Relaxed crystal structures

UCo2Ga (P21/m), relaxed in r2SCAN:
{"group": "P2_1/m", "cell": {"a": 4.484, "b": 4.31, "c": 6.659, "beta": 106.8}, "sites": [["U", "2e", 0.1554, 0.25, 0.2205], ["Co", "2e", 0.6943, 0.25, 0.4824], ["Co", "2e", 0.6661, 0.25, 0.0795], ["Ga", "2e", 0.3188, 0.25, 0.7107]]}

UCo2Ga (P63/mmc), relaxed in r2SCAN:
{"group": "P6_3/mmc", "cell": {"a": 4.172, "c": 8.149}, "sites": [["U", "2c", "1/3", "2/3", 0.25], ["Co", "4f", "1/3", "2/3", 0.5793], ["Ga", "2a", 0, 0, 0]]}

ThNi2B2 (I4/mmm), relaxed in r2SCAN:
{"group": "I4/mmm", "cell": {"a": 3.545, "c": 10.22}, "sites": [["Th", "2a", 0, 0, 0], ["Ni", "4d", 0, 0.5, 0.25], ["B", "4e", 0, 0, 0.3484]]}
